Relaxed point defects in Al2Zn3Te6 (C2)

Each is one defect in a periodic cell, named by the atoms that it adds and removes. Nearby atoms may have rearranged, and its site needn't be the most stable one. Unless it was free, the lattice is the bulk crystal's, which may come from another functional.

One Al vacancy (Al11Te36Zn18, net moment 1 μB), relaxed in r2SCAN+rVV10:
65
Lattice="-4.0066 8.9905 -7.9918 -4.0066 -8.9905 -7.9918 -21.5357 0 -15.8957" pbc="T T T"
Te -26.202 1.477 -28.53
Zn -26.842 -6.033 -26.5
Te -24.879 -1.562 -25.72
Te -24.9 4.316 -25.71
Al -22.848 -0.037 -25.19
Te -20.722 -1.408 -24.461
Te -23.687 -4.44 -23.289
Te -23.645 1.572 -23.247
Al -21.541 -3.091 -22.585
Al -21.477 2.944 -22.608
Te -19.42 1.431 -22.119
Te -15.437 1.467 -20.564
Te -22.169 4.5 -20.562
Te -22.273 -1.611 -20.498
Zn -20.182 0.133 -19.972
Zn -20.146 -5.855 -19.92
Zn -20.146 6.162 -19.883
Te -18.163 -1.52 -19.294
Te -18.135 4.497 -19.208
Zn -16.061 -0.076 -18.511
Zn -16.062 5.98 -18.47
Te -14.133 -1.685 -17.783
Te -20.89 1.373 -17.797
Te -14.112 4.408 -17.762
Al -12.126 -0.108 -17.273
Al -18.864 -3.082 -17.25
Al -18.863 2.904 -17.21
Te -16.69 -4.418 -16.554
Te -9.994 -1.482 -16.557
Te -16.707 1.549 -16.524
Te -12.887 1.551 -15.36
Te -12.681 -4.49 -15.297
Te -19.597 -1.433 -15.31
Al -10.731 2.934 -14.737
Al -17.447 -0.085 -14.58
Al -10.732 -3.026 -14.501
Te -8.703 1.344 -14.305
Te -15.391 -1.622 -14.072
Te -15.48 4.386 -14.116
Zn -13.59 6.056 -13.478
Zn -6.798 2.897 -13.432
Zn -13.468 -5.962 -13.328
Zn -13.477 -0.022 -13.315
Te -11.524 4.542 -12.759
Te -11.369 -1.393 -12.48
Zn -9.324 0.284 -12.008
Zn -9.461 6.08 -12.004
Zn -9.417 -5.848 -11.945
Te -7.392 -7.523 -11.301
Te -7.338 -1.43 -11.314
Te -7.71 4.158 -11.271
Te -14.04 1.523 -11.229
Zn -11.921 3.047 -10.61
Zn -5.357 5.846 -10.462
Zn -5.311 0.072 -10.423
Te -9.439 2.131 -10.117
Al -8.089 -3.009 -9.314
Te -5.943 -4.391 -8.636
Te -5.927 1.689 -8.48
Te -8.86 -1.301 -7.445
Al -6.663 -0.018 -6.672
Te -4.682 -1.64 -6.136
Te -4.658 4.433 -6.084
Zn -2.759 -0.068 -5.376
Zn -2.707 5.994 -5.371
